Relaxed surfaces of TbIr15La16O48 (P-1)

Miller indices refer to the conventional cell with roughly a = 11.7 Å, b = 9.6 Å, c = 12.4 Å, alpha = 120.0°, beta = 61.9°, gamma = 90.1°. A slab's termination, or an adsorbate's site, needn't be the most stable one. Unless it was free, the lattice is the bulk crystal's, which may come from another functional.

A (101) slab (30 Ir, 32 La, 96 O and 2 Tb atoms), relaxed in r2SCAN with the first 90 atoms held:
160
Lattice="9.6521 0 0 3.4704 10.8123 0 0 0 35.4576" pbc="T T F"
La 6.711 2.925 12.167
O 7.086 5.53 12.22
O 3.982 7.563 12.364
O 9.215 10.153 12.42
O 2.267 5.202 12.755
La 8.415 7.888 12.861
Ir 3.576 3.579 13.098
Ir 5.292 8.999 13.145
La 11.846 10.066 13.282
O 4.875 1.947 13.423
O 11.021 7.822 13.71
O 6.612 10.449 13.813
O 9.747 1.601 13.904
La 10.101 4.206 13.997
O 4.881 4.825 14.119
Ir 5.107 0.063 14.315
Ir 6.842 5.469 14.315
O 6.225 7.487 14.254
O 7.459 3.452 14.376
O 8.803 6.114 14.51
La 3.583 6.733 14.633
O 3.937 9.338 14.726
O 7.072 0.49 14.816
O 2.663 3.116 14.92
O 8.809 8.991 15.206
La 1.838 0.872 15.347
Ir 8.392 1.94 15.485
Ir 10.108 7.36 15.531
La 5.27 3.051 15.769
O 11.417 5.737 15.874
O 4.469 0.786 16.209
O 9.702 3.376 16.265
O 6.598 5.409 16.409
La 6.973 8.014 16.462
O 11.412 8.599 16.551
O 9.278 0.472 16.7
Ir 2.018 3.862 16.775
O 4.359 7.274 16.822
Ir 3.71 9.268 16.773
O 5.661 9.888 16.957
O 7.173 2.241 17.076
La 10.122 10.447 17.077
O 3.979 4.341 17.293
O 9.202 6.936 17.372
O 2.225 1.991 17.695
La 8.479 4.72 17.762
Ir 3.472 0.319 18.02
Ir 5.276 5.817 18.023
La 11.852 6.858 18.213
O 8.286 9.531 18.368
O 11.052 4.622 18.648
O 6.587 7.239 18.753
La 0.451 0.95 18.935
O 3.492 9.165 18.859
O 4.784 1.507 18.979
O 6.166 4.343 19.107
Tb 6.822 2.238 19.252
Ir 8.558 7.644 19.252
O 7.478 0.134 19.397
O 8.861 2.97 19.526
La 3.542 3.526 19.569
O 3.971 6.124 19.646
O 10.528 8.05 19.751
O 6.063 10.667 19.857
O 8.83 5.758 20.137
La 5.263 8.431 20.292
Ir 10.173 4.157 20.485
Ir 11.839 9.472 20.481
La 8.636 10.569 20.742
O 1.768 2.486 20.809
O 7.913 8.353 21.132
O 9.665 0.136 21.212
O 6.472 2.236 21.428
La 6.993 4.842 21.428
O 1.802 5.401 21.547
Ir 1.975 0.615 21.729
Ir 3.753 6.021 21.731
O 3.103 8.015 21.682
O 4.367 4.005 21.804
O 5.704 6.69 21.953
La 10.142 7.275 22.042
O 10.517 9.88 22.096
O 3.943 1.101 22.24
O 9.175 3.691 22.295
O 5.698 9.552 22.63
La 8.375 1.426 22.736
Ir 5.252 2.537 23.02
Ir 7.007 7.929 22.974
La 2.155 3.604 23.158
O 8.306 6.298 23.298
O 2.59 6.729 7.418
Ir 4.276 6.285 7.807
O 5.331 4.81 7.965
O 3.952 2.47 8.051
La 8.609 2.502 8.623
Ir 2.52 1.616 8.69
O 4.999 7.785 8.755
O 8.058 0.258 8.933
Ir 5.505 3.118 8.919
O 9.791 4.737 9.085
La 10.348 7.204 9.139
Tb 7.084 8.632 9.291
O 5.979 10.594 9.371
O 9.107 9.309 9.522
O 7.705 6.629 9.616
O 0.771 1.672 9.813
La 3.702 9.875 9.761
O 7.196 3.694 9.924
O 5.63 1.491 10.181
O 2.697 6.331 10.161
La 2.026 4.055 10.459
Ir 10.32 10.628 10.535
Ir 8.511 5.107 10.658
La 5.227 6.172 10.832
O 11.503 8.874 10.863
O 4.477 4.014 11.341
O 9.75 6.578 11.384
O 6.511 8.689 11.445
La 3.725 0.485 11.492
O 8.063 1.069 11.664
O 9.466 3.623 11.789
Ir 10.032 1.631 11.856
Ir 11.679 7.053 11.909
O 4.34 10.421 11.961
O 2.331 2.254 12.111
O 1.384 1.362 23.63
O 6.477 4.056 23.718
O 3.547 5.929 23.795
La 3.898 8.46 23.832
O 8.333 9.151 23.954
O 6.19 1.01 24.11
Ir 8.465 4.414 24.182
O 10.958 7.819 24.23
Ir 10.295 9.788 24.161
O 12.233 10.418 24.385
La 3.494 0.187 24.542
O 4.048 3.205 24.522
O 10.413 4.797 24.637
O 6.102 7.624 24.796
O 8.701 2.534 25.22
Ir 2.109 6.225 25.338
Ir 0.351 0.874 25.466
La 5.284 5.272 25.501
O 4.938 9.955 25.562
La 8.719 7.446 25.741
O 7.914 5.153 26.027
O 3.546 7.443 26.047
O 9.991 9.665 26.194
La 6.661 1.428 26.362
Ir 3.5 2.711 26.365
O 1.624 2.078 26.465
O 2.804 4.674 26.488
O 4.309 0.931 26.563
Ir 6.07 8.677 26.582
O 5.378 3.358 26.776
La 10.071 4.146 26.817
O 10.545 6.609 26.968
O 8.845 0.453 27.108
La 11.951 9.001 27.094
O 7.337 8.329 27.746

A (01-1) slab (30 Ir, 32 La, 96 O and 2 Tb atoms), relaxed in r2SCAN:
160
Lattice="11.3233 0 0 -5.2054 10.0922 0 0 0 33.7359" pbc="T T F"
O 7.053 0.615 8.4
Ir 8.583 1.866 8.507
O 5.988 8.764 8.519
O 8.773 3.644 8.63
O 4.601 5.728 8.551
Ir 6.026 6.906 8.648
La 5.459 2.665 8.808
O 3.182 3.352 8.784
La 0.721 3.814 8.829
La 2.887 8.303 8.78
O -0.905 5.885 8.939
O 0.494 8.328 8.886
La -1.767 8.108 9.025
O 0.807 1.532 9.141
O 4.327 0.743 9.223
O 1.931 6.025 9.196
O 9.327 0.361 9.518
O 7.7 6.483 9.486
Ir 3.438 4.971 10.001
Ir 0.774 9.97 10.016
Ir -2.291 4.997 10.053
Ir 6.027 10.029 10.052
O -3.381 9.325 10.555
O -0.806 3.747 10.687
O 5.138 3.952 10.68
La 2.623 1.512 10.788
O 2.21 8.665 10.855
O 6.517 1.588 11.141
O 1.898 3.836 11.093
La 0.742 6.692 11.167
O -1.75 6.45 11.323
O 5.235 8.545 11.345
O -0.466 9.069 11.333
La 8.91 1.943 11.48
La 5.992 6.206 11.518
O 0.085 1.244 11.743
O 7.768 4.21 11.742
O 3.456 6.261 11.703
Tb -2.29 8.372 12.319
Ir 0.308 3.243 12.369
Ir 5.998 3.181 12.363
Ir 3.464 8.216 12.401
O 4.176 2.177 12.842
O 8.636 0.143 13.017
O 0.508 5.222 13.031
O 7.352 7.243 13.18
La 6.055 0.072 13.288
La 3.108 4.476 13.398
La -2.069 5.189 13.504
O 1.647 7.89 13.482
La 6.13 9.634 13.453
O -1.373 2.896 13.604
O 5.479 4.858 13.597
O -2.743 10.072 13.552
O 6.928 2.259 13.969
O 1.482 2.736 13.991
O -1.123 7.464 13.974
O 4.645 7.767 14.024
Ir 8.737 1.498 14.634
Ir 3.088 1.581 14.583
Ir 6.158 6.544 14.68
Ir 0.553 6.554 14.667
O 4.69 0.369 15.206
O 10.507 0.662 15.296
O 7.773 5.38 15.315
O 2.339 5.677 15.265
O 7.606 0.106 15.658
O 3.855 3.225 15.67
O -0.604 5.15 15.726
O 6.897 8.207 15.711
La 6.215 3.563 15.821
La 3.154 7.913 15.834
La 0.109 2.841 15.907
La -2.047 8.647 15.864
O 1.957 0.869 16.24
O 8.83 2.838 16.271
O 5.025 5.885 16.314
O 0.561 7.915 16.266
Ir 0.699 9.923 16.824
Ir -2.337 4.83 16.912
Ir 3.329 4.86 16.873
Ir -4.966 9.892 16.863
O 4.661 8.868 17.422
O 6.062 1.823 17.464
O 1.611 3.792 17.496
O -2.198 6.838 17.47
La 3.459 1.819 17.829
La 8.676 1.098 17.915
La 0.41 6.106 17.872
La 6.533 6.84 17.901
O 2.789 6.545 18.025
O -1.033 9.603 18.01
O -0.287 1.436 18.066
O 7.286 4.554 18.078
O 4.385 3.999 18.44
O 1.913 9.372 18.421
O -1.122 4.291 18.53
O -3.977 9.075 18.471
Ir 6.155 3.163 19.102
Ir -2.191 8.199 19.069
Ir 3.528 8.209 19.056
Ir 0.48 3.079 19.153
O 2.086 1.925 19.745
O 5.041 6.986 19.712
O 7.964 2.401 19.767
O -0.514 7.289 19.762
O 4.941 1.765 20.132
O 4.207 9.894 20.139
O 1.106 4.68 20.184
La 0.432 9.564 20.232
La 0.46 0.185 20.338
La 3.556 5.119 20.283
O -3.284 6.863 20.254
La 8.836 4.588 20.448
O 2.334 7.51 20.556
O 6.256 4.518 20.719
O -2.146 9.53 20.705
O -0.608 2.484 20.894
Ir 6.222 6.536 21.335
Ir 3.26 1.417 21.367
Ir 8.893 1.48 21.373
Tb 0.653 6.381 21.417
O 7.124 0.45 21.994
O 3.483 3.417 21.993
O 6.23 8.492 22.033
La 3.694 8.547 22.218
La 5.982 2.717 22.256
O -1.172 5.684 22.403
O 4.451 6.208 22.391
O 0.113 8.303 22.413
O 1.671 0.824 22.643
O 8.375 3.072 22.595
La -2.379 8.061 22.569
La 0.945 3.148 22.948
O 7.477 6.087 22.881
O 4.374 0.913 23.048
O 9.754 0.709 23.055
O 1.744 5.428 23.181
Ir 3.659 4.723 23.684
Ir -2.411 4.783 23.72
Ir 0.654 9.755 23.682
Ir 6.248 9.782 23.735
O 5.564 4.3 24.218
O 1.986 8.27 24.25
O -0.759 3.917 24.513
O -3.568 8.727 24.54
O 2.761 3.128 24.595
La 0.13 6.645 24.71
O -2.132 6.424 24.85
O -0.732 8.868 24.797
La 2.848 0.847 24.907
La 9.432 1.995 24.928
O 0.387 1.309 24.952
La 6.799 6.45 24.956
O 6.118 1.016 25.106
Ir 3.66 7.846 25.087
Ir 6.308 2.795 25.229
O 3.698 5.988 25.217
O 5.085 9.025 25.185
O 7.839 4.046 25.336

A (101) slab (30 Ir, 32 La, 96 O and 2 Tb atoms), relaxed in r2SCAN with the first 88 atoms held:
160
Lattice="9.6521 0 0 3.4704 10.8123 0 0 0 35.1332" pbc="T T F"
O 10.204 3.212 12.04
O 5.784 5.803 12.095
O 8.489 0.852 12.431
La 4.984 3.538 12.536
Ir 1.861 4.649 12.82
Ir 3.616 10.041 12.774
La 8.415 5.716 12.958
O 4.915 8.409 13.098
O 7.59 3.472 13.385
O 3.181 6.098 13.489
O 9.786 8.063 13.579
La 10.14 10.668 13.672
O 1.45 0.474 13.794
O 2.794 3.137 13.929
Ir 3.411 1.119 13.99
Ir 5.146 6.525 13.99
O 7.499 9.914 14.051
O 5.372 1.764 14.186
La 9.804 2.383 14.308
O 10.159 4.987 14.401
O 7.111 6.952 14.491
O 12.354 9.578 14.595
O 5.378 4.641 14.882
La 11.529 7.335 15.022
Ir 6.677 3.01 15.206
Ir 8.432 8.402 15.16
La 5.309 9.513 15.444
O 7.986 1.386 15.55
O 4.509 7.248 15.885
O 9.741 9.838 15.941
O 3.167 1.059 16.085
La 3.542 3.664 16.138
O 7.981 4.249 16.227
Ir 9.931 4.918 16.449
O 9.317 6.934 16.376
O 10.581 2.923 16.498
Ir 11.709 10.324 16.451
O 2.23 5.538 16.633
La 6.691 6.097 16.752
O 7.212 8.703 16.752
O 5.771 2.585 17.048
O 4.019 10.803 16.969
La 5.048 0.369 17.438
O 11.916 8.453 17.371
Ir 1.845 1.467 17.699
Ir 3.511 6.781 17.695
La 8.421 2.507 17.888
O 4.855 5.181 18.043
O 7.621 0.271 18.324
O 3.156 2.889 18.429
O 9.713 4.815 18.534
La 10.142 7.412 18.611
O 4.823 7.969 18.654
O 6.206 10.805 18.783
Ir 5.127 3.294 18.928
Tb 6.862 8.7 18.928
O 7.518 6.596 19.073
O 8.901 9.432 19.201
La 3.581 9.988 19.245
O 10.192 1.773 19.322
O 7.097 3.7 19.427
O 2.632 6.317 19.532
O 5.399 1.408 19.813
La 1.832 4.081 19.967
Ir 8.408 5.122 20.157
Ir 10.212 10.619 20.16
La 5.205 6.219 20.418
O 11.459 8.948 20.485
O 4.482 4.003 20.808
O 9.705 6.598 20.887
La 3.562 0.492 21.103
O 6.512 8.698 21.104
O 8.023 1.051 21.223
Ir 9.974 1.671 21.407
O 9.325 3.665 21.358
Ir 11.666 7.077 21.405
O 4.406 10.467 21.48
O 2.273 2.34 21.629
La 6.711 2.925 21.718
O 7.086 5.53 21.771
O 3.982 7.563 21.915
O 9.215 10.153 21.971
O 2.267 5.202 22.306
La 8.415 7.888 22.412
Ir 3.576 3.579 22.649
Ir 5.292 8.999 22.696
La 11.846 10.066 22.833
O 4.875 1.947 22.974
O 1.502 0.231 7.642
O 4.007 8.692 7.594
Ir 0.661 1.697 8.205
La 8.577 8.978 8.25
Ir 12.172 8.049 8.36
Ir 5.504 9.439 8.527
O 7.967 6.746 8.566
O 6.311 0.397 8.685
O 1.275 3.521 8.789
La 6.635 2.936 8.883
Tb 3.437 4.265 8.985
O 2.472 6.243 9.102
O 4.248 2.295 9.291
O 5.492 4.985 9.273
La 9.82 5.602 9.449
O 10.398 8.2 9.481
O 8.785 2.062 9.555
O 7.184 10.163 9.587
O 5.632 7.913 9.848
La 11.7 10.509 10.071
Ir 6.821 6.276 10.214
Ir 5.088 0.736 10.302
O 8.009 4.524 10.538
La 1.905 1.841 10.763
O 4.507 10.485 11.023
O 6.326 2.209 11.063
O 3.104 4.32 11.169
La 3.723 6.931 11.162
O 8.083 7.518 11.317
O 9.503 10.101 11.444
Ir 8.275 2.705 11.517
Ir 10.055 8.112 11.526
O 10.544 6.077 11.657
O 12.01 8.744 11.763
La 6.697 9.361 11.819
O 3.765 1.133 11.933
O 11.094 7.826 23.319
O 6.577 10.488 23.389
O 9.752 1.602 23.48
La 10.101 4.177 23.469
O 4.919 4.806 23.617
Ir 6.875 5.462 23.845
O 6.242 7.494 23.788
Ir 5.086 0.094 23.865
O 7.503 3.494 23.897
O 8.795 6.138 24.044
O 4.096 9.687 24.195
O 7.047 0.543 24.311
O 2.628 3.196 24.45
La 3.548 6.578 24.364
O 8.786 9.04 24.892
Ir 8.345 1.967 25.034
La 1.9 0.916 25.089
O 11.16 5.637 25.171
Ir 10.035 7.359 25.151
La 5.159 3.186 25.429
O 4.519 0.828 25.71
O 9.684 3.384 25.723
O 6.55 5.383 25.879
La 6.731 7.967 26.021
O 11.331 8.579 26.141
Ir 3.551 9.25 26.052
O 9.049 0.408 26.175
O 4.39 7.504 26.264
Ir 1.904 4.103 26.453
O 3.648 4.74 26.477
O 5.425 9.886 26.458
La 10.144 10.681 26.49
O 7.082 2.364 26.635
O 8.868 6.956 26.796
La 8.39 4.711 26.998
O 1.278 3.822 28.057

A (100) slab (30 Ir, 32 La, 96 O and 2 Tb atoms), relaxed in r2SCAN with the first 93 atoms held:
160
Lattice="9.6521 0 0 3.4309 10.791 0 0 0 35.3005" pbc="T T F"
Ir 1.531 2.864 12.033
Ir 3.311 8.334 12.019
La 6.332 7.242 12.228
O 9.963 4.442 12.399
O 11.651 6.977 12.719
O 7.157 9.48 12.691
O 5.015 4.907 12.877
La 4.628 2.308 12.954
O 9.862 1.667 13.09
O 11.966 9.802 13.176
Ir 7.897 1.037 13.278
Tb 9.613 6.432 13.278
O 7.26 3.062 13.381
O 5.932 0.406 13.467
La 4.945 10.557 13.603
O 4.558 7.957 13.679
O 7.574 5.887 13.838
O 2.416 3.385 13.866
O 9.262 8.422 14.158
La 3.241 5.623 14.329
Ir 6.262 4.531 14.538
Ir 8.043 10.001 14.524
La 9.442 3.392 14.784
O 3.257 0.793 14.852
O 4.981 3.057 15.247
O 10.269 5.716 15.263
O 8.129 1.093 15.362
La 11.165 9.293 15.426
O 6.733 8.707 15.524
Ir 3.03 2.639 15.741
O 5.383 6.024 15.703
Ir 4.765 8.045 15.763
O 4.12 10.043 15.829
O 2.803 7.378 15.992
O 7.606 4.204 16.143
La 7.956 6.795 16.15
O 1.079 2.166 16.264
O 8.976 10.406 16.355
O 2.812 4.506 16.675
La 6.293 1.848 16.763
Ir 9.428 0.732 16.986
Ir 11.159 6.114 17.049
La 6.334 10.449 17.198
O 9.837 7.756 17.326
O 3.679 1.88 17.586
O 11.554 10.087 17.715
O 5.018 8.113 17.842
La 4.583 5.521 17.925
O 8.522 2.246 18.117
O 9.848 4.873 18.056
Ir 7.877 4.253 18.226
Ir 9.593 9.648 18.226
O 7.233 6.259 18.335
O 5.907 3.632 18.396
La 1.52 2.984 18.527
O 1.085 0.392 18.61
O 7.632 9.209 18.737
O 2.423 6.626 18.866
O 5.918 0.75 19.125
La 3.2 8.848 19.254
Ir 4.596 2.391 19.403
Ir 6.327 7.773 19.466
La 9.462 6.657 19.689
O 3.291 4 19.776
O 10.21 8.891 20.097
O 5.023 6.34 20.188
La 7.799 1.71 20.302
O 8.149 4.302 20.309
O 3.299 1.128 20.459
O 5.414 9.253 20.623
Ir 1.338 0.461 20.689
O 10.372 2.481 20.749
Ir 3.073 5.867 20.711
O 12.453 10.589 20.928
La 8.021 10.004 21.025
O 7.626 7.412 21.089
O 5.486 2.789 21.189
O 10.774 5.449 21.204
O 2.846 7.713 21.6
La 6.313 5.114 21.668
Ir 9.493 3.975 21.914
Ir 11.143 9.296 21.928
La 2.862 2.883 22.122
O 6.493 0.083 22.293
O 8.181 2.618 22.614
O 3.687 5.121 22.585
O 1.545 0.549 22.772
La 4.589 8.74 22.849
O 9.823 8.1 22.985
O 8.495 5.444 23.071
Tb 6.142 2.073 23.173
Ir 7.858 7.469 23.173
O 7.22 9.494 23.276
O 10.508 3.246 7.461
O 4.853 1.647 8.15
Ir 8.928 3.725 8.152
La 7.923 10.166 8.159
O 3.398 9.26 8.312
O 2.226 6.94 8.406
O 10.445 10.676 8.427
O 7.373 2.817 8.525
La 4.523 7.217 8.593
O 9.198 8.153 8.551
Ir 11.126 8.786 8.612
La 2.97 2.757 8.949
O 4.101 4.916 8.878
O 2.416 0.325 9.011
O 9.097 5.188 9.367
Ir 6.3 1.456 9.548
Ir 7.994 6.883 9.492
La 9.639 0.364 9.635
O 6.649 8.471 9.67
O 10.333 2.558 10.256
La 11.248 5.976 10.344
O 5.039 0.043 10.362
O 6.715 5.535 10.556
O 11.516 8.483 10.563
O 5.539 2.913 10.785
Ir 4.781 4.82 10.795
Ir 6.487 10.308 10.807
O 4.143 6.842 10.853
O 2.849 4.07 11.017
O 7.706 0.983 11.145
La 8.04 3.548 11.143
O 8.8 7.159 11.308
O 4.528 9.853 11.271
O 2.822 1.248 11.842
La 9.747 9.513 11.782
O 5.902 6.876 23.28
O 10.693 3.665 23.529
La 11.147 6.092 23.529
O 4.082 1.61 23.817
O 12.005 9.834 23.755
O 5.9 4.107 24.021
La 9.587 1.414 24.144
Ir 4.68 5.68 24.428
Ir 2.818 0.165 24.468
La 9.454 9.712 24.747
O 3.261 7.172 24.834
O 4.933 9.478 25.077
O 8.027 7.575 25.222
O 6.511 1.207 25.25
La 7.61 5.027 25.415
O 3.509 4.408 25.598
Ir 3 9.066 25.627
O 2.054 1.665 25.745
O 8.944 0.187 26.118
La 4.533 2.309 26.102
O 7.491 10.561 26.071
O 5.661 6.169 26.212
O 10.846 8.369 26.2
Ir 7.956 1.798 26.608
Ir 1.11 3.087 26.632
Ir 10.243 6.609 26.558
La 6.301 8.512 26.573
O 6.735 3.285 26.82
O 10.215 4.828 26.917
La 3.414 6.168 27.108
O 3.992 8.335 27.285
O 9.363 2.349 27.715

A (11-1) slab (30 Ir, 32 La, 96 O and 2 Tb atoms), relaxed in r2SCAN with the first 59 atoms held:
160
Lattice="11.3233 0 0 3.1933 14.9335 0 0 0 27.6923" pbc="T T F"
La 12.067 11.682 11.574
Ir 6.05 2.572 11.664
Ir 11.728 2.575 11.69
O 2.095 3.745 11.842
La 3.169 8.473 11.77
O 11.904 9.272 11.835
O 5.635 8.728 12.184
La 9.314 9.008 12.155
O 13.65 13.444 12.195
O 1.446 0.944 12.436
O 4.341 1.614 12.423
O 8.164 13.705 12.42
Ir 6.4 14.793 12.43
Ir 12.07 14.766 12.37
O 5.232 13.054 12.459
O 7.28 1.171 12.596
La 11.559 5.637 12.702
O 3.958 5.989 12.742
O 8.964 5.374 13.037
O 7.447 10.866 13.047
La 8.82 2.984 13.213
La 6.34 6.215 13.161
Ir 3.515 12.066 13.187
Ir 9.177 12.066 13.187
O 6.196 3.825 13.337
O 10.906 13.266 13.327
O 11.203 3.209 13.632
La 3.601 3.561 13.672
O 7.88 8.028 13.778
O 2.391 8.255 13.938
Ir 11.953 9.339 13.944
O 13.122 11.079 13.915
O 10.819 7.584 13.951
Ir 6.283 9.367 14.004
O 10.189 10.427 13.954
La 5.846 0.191 14.219
O 9.526 0.47 14.19
O 4.703 10.688 14.179
O 1.742 5.453 14.532
O 6.45 14.86 14.539
La 0.668 0.725 14.604
Ir 3.433 6.623 14.684
Ir 9.11 6.627 14.71
La 6.287 12.45 14.8
O 5.146 7.822 14.871
O 3.644 13.263 14.909
O 8.642 12.693 15.13
La 12.392 12.92 15.203
O 2.184 2.539 15.262
Ir 6.215 3.949 15.444
O 5.118 2.137 15.502
O 7.905 2.857 15.475
Ir 11.967 3.91 15.459
O 4.422 4.999 15.462
O 7.372 5.688 15.461
O 10.338 5.214 15.641
La 3.304 9.626 15.747
O 7.049 10.032 15.841
O 12.026 9.404 16.055
O 11.108 2.25 7.133
Ir 10.592 0.609 7.484
Ir 5.585 0.383 7.627
O 7.61 13.787 7.646
O 4.132 1.514 7.678
O 12.975 13.992 7.695
O 10.379 14.178 7.807
O 6.751 1.923 7.853
Ir 11.608 12.702 7.971
Ir 6.271 12.583 8.058
O 6.841 6.595 8.171
O 13.001 11.457 8.222
O 10.165 11.567 8.21
O 4.624 11.778 8.224
La 2.589 6.912 8.362
O 11.618 6.556 8.534
La 9.151 7.106 8.504
Ir 3.218 10.52 8.737
La 11.548 3.967 8.815
O 9.052 4.75 8.877
O 10.474 9.012 8.939
La 6.612 4.434 8.983
O 2.528 4.613 9.023
Ir 9.028 10.333 8.981
O 7.487 11.607 9.304
O 2.138 8.881 9.458
O 4.685 9.531 9.524
La 8.19 1.139 9.565
Tb 6.097 7.828 9.829
O 1.028 1.937 9.86
La 3.492 1.985 9.864
O 4.195 6.728 10.011
O 7.977 9.015 9.965
Ir 11.701 7.922 10.125
La 8.871 13.578 10.209
O 5.863 1.143 10.283
O 6.26 14.585 10.418
La 3.82 14.59 10.539
O 4.811 3.934 10.597
O 11.301 13.988 10.639
O 7.827 3.361 10.845
O 10.744 4.209 10.941
Ir 3.174 5.223 10.893
Ir 8.922 5.151 10.924
O 7.11 6.126 10.892
O 9.992 6.973 10.914
O 1.677 6.648 11.136
La 5.797 11.054 11.172
O 10.074 1.25 11.354
O 9.699 11.434 11.356
O 3.396 10.96 11.535
La 11.763 7.045 16.231
La 9.394 10.19 16.175
O 10.42 14.827 16.205
Ir 3.363 1.162 16.275
Tb 9.035 1.184 16.251
O 10.867 2.414 16.279
O 9.209 7.745 16.37
O 2.858 7.232 16.517
La 6.756 7.747 16.715
O 10.928 12.026 16.875
O 2.675 11.536 16.996
O 5.547 12.23 17.044
Ir 3.763 13.28 17.01
Ir 9.297 13.351 17.037
O 13.384 14.38 16.985
O 1.663 0.187 17.098
O 1.418 4.599 17.29
O 7.688 14.638 17.259
La 8.673 4.314 17.425
O 6.191 3.889 17.504
La 3.803 4.557 17.635
O 4.863 9.39 17.672
Ir 12.266 10.647 17.745
Ir 6.589 10.643 17.846
La 6.103 1.479 17.872
O 3.455 2.253 18.072
O 8.205 11.895 18.069
O 8.361 1.908 18.216
La 0.817 2.306 18.29
Ir 3.568 7.767 18.373
O 7.889 9.157 18.443
O 10.523 9.776 18.393
O 2.222 9.255 18.56
O 10.598 4.386 18.72
O 5.037 6.476 18.727
Ir 11.891 5.785 18.846
La 6.201 13.648 18.791
O 9.908 14.024 18.934
O 2.402 6.357 19.117
O 3.813 13.318 19.092
Ir 9.515 8.277 19.2
La 3.696 10.998 19.249
La 12.927 14.445 19.266
Ir 6.73 6.338 19.394
O 12.44 11.879 19.431
La 10.071 11.795 19.507
O 6.012 11.456 19.628
O 10.982 7.152 19.671
O 11.108 1.06 19.752
O 8.347 6.924 19.768

A (11-1) slab (30 Ir, 32 La, 96 O and 2 Tb atoms), relaxed in r2SCAN with the first 59 atoms held:
160
Lattice="11.3233 0 0 3.1933 14.9335 0 0 0 27.6923" pbc="T T F"
La 12.067 11.682 11.574
Ir 6.05 2.572 11.664
Ir 11.728 2.575 11.69
O 2.095 3.745 11.842
La 3.169 8.473 11.77
O 11.904 9.272 11.835
O 5.635 8.728 12.184
La 9.314 9.008 12.155
O 13.65 13.444 12.195
O 1.446 0.944 12.436
O 4.341 1.614 12.423
O 8.164 13.705 12.42
Ir 6.4 14.793 12.43
Ir 12.07 14.766 12.37
O 5.232 13.054 12.459
O 7.28 1.171 12.596
La 11.559 5.637 12.702
O 3.958 5.989 12.742
O 8.964 5.374 13.037
O 7.447 10.866 13.047
La 8.82 2.984 13.213
La 6.34 6.215 13.161
Ir 3.515 12.066 13.187
Ir 9.177 12.066 13.187
O 6.196 3.825 13.337
O 10.906 13.266 13.327
O 11.203 3.209 13.632
La 3.601 3.561 13.672
O 7.88 8.028 13.778
O 2.391 8.255 13.938
Ir 11.953 9.339 13.944
O 13.122 11.079 13.915
O 10.819 7.584 13.951
Ir 6.283 9.367 14.004
O 10.189 10.427 13.954
La 5.846 0.191 14.219
O 9.526 0.47 14.19
O 4.703 10.688 14.179
O 1.742 5.453 14.532
O 6.45 14.86 14.539
La 0.668 0.725 14.604
Ir 3.433 6.623 14.684
Ir 9.11 6.627 14.71
La 6.287 12.45 14.8
O 5.146 7.822 14.871
O 3.644 13.263 14.909
O 8.642 12.693 15.13
La 12.392 12.92 15.203
O 2.184 2.539 15.262
Ir 6.215 3.949 15.444
O 5.118 2.137 15.502
O 7.905 2.857 15.475
Ir 11.967 3.91 15.459
O 4.422 4.999 15.462
O 7.372 5.688 15.461
O 10.338 5.214 15.641
La 3.304 9.626 15.747
O 7.049 10.032 15.841
O 12.026 9.404 16.055
O 11.111 2.254 7.136
Ir 10.593 0.613 7.492
Ir 5.586 0.395 7.637
O 4.134 1.53 7.678
O 7.605 13.798 7.657
O 12.974 13.994 7.708
O 10.372 14.175 7.798
O 6.756 1.931 7.857
Ir 11.605 12.706 7.971
Ir 6.264 12.596 8.069
O 6.844 6.599 8.17
O 12.996 11.459 8.227
O 10.159 11.572 8.205
O 4.619 11.786 8.243
La 2.59 6.912 8.364
O 11.619 6.558 8.534
La 9.154 7.117 8.506
Ir 3.214 10.527 8.744
La 11.545 3.972 8.809
O 9.053 4.754 8.876
La 6.618 4.439 8.977
O 2.528 4.609 9.022
O 10.468 9.021 8.952
Ir 9.019 10.343 8.988
O 7.475 11.61 9.308
O 2.136 8.885 9.454
O 4.682 9.528 9.52
La 8.197 1.14 9.563
Tb 6.097 7.828 9.831
O 1.027 1.941 9.859
La 3.485 1.998 9.859
O 4.196 6.726 10.011
O 7.968 9.022 9.975
Ir 11.701 7.923 10.129
La 8.872 13.579 10.204
O 5.866 1.15 10.287
O 6.256 14.597 10.42
La 3.82 14.593 10.531
O 4.818 3.934 10.6
O 11.295 13.99 10.64
O 7.826 3.358 10.842
O 10.744 4.206 10.939
Ir 8.922 5.15 10.925
Ir 3.175 5.221 10.893
O 7.111 6.124 10.891
O 9.989 6.972 10.912
O 1.681 6.646 11.135
La 5.796 11.046 11.174
O 10.074 1.249 11.355
O 9.699 11.438 11.358
O 3.395 10.957 11.539
La 9.392 10.168 16.202
O 10.418 14.837 16.202
Ir 3.364 1.165 16.274
Tb 9.036 1.19 16.259
O 10.871 2.413 16.279
La 11.767 7.035 16.259
O 9.217 7.726 16.369
O 2.862 7.248 16.52
La 6.753 7.752 16.739
O 10.922 12.024 16.876
O 2.681 11.544 16.989
O 5.543 12.253 17.04
Ir 3.76 13.291 17.01
Ir 9.297 13.357 17.032
O 13.37 14.378 16.983
O 1.662 0.199 17.097
O 1.427 4.601 17.272
O 7.69 14.645 17.255
La 8.662 4.324 17.44
O 6.19 3.893 17.496
La 3.793 4.577 17.644
O 4.862 9.398 17.668
Ir 12.276 10.652 17.743
Ir 6.587 10.654 17.838
La 6.1 1.488 17.875
O 3.461 2.255 18.067
O 8.213 11.896 18.059
O 8.356 1.939 18.212
La 0.828 2.325 18.289
O 7.931 9.163 18.346
Ir 3.564 7.765 18.377
O 10.557 9.764 18.406
O 2.226 9.264 18.564
O 10.603 4.411 18.735
O 5.042 6.468 18.744
La 6.208 13.65 18.794
Ir 11.87 5.813 18.888
O 9.905 14.029 18.928
O 2.399 6.353 19.119
O 3.82 13.323 19.09
Ir 9.551 8.272 19.211
La 3.715 10.996 19.244
La 12.948 14.439 19.27
Ir 6.749 6.361 19.404
O 12.447 11.884 19.426
La 10.078 11.796 19.5
O 6.023 11.469 19.632
O 11.115 1.07 19.743
O 8.371 6.949 19.758
O 11.034 7.17 19.802
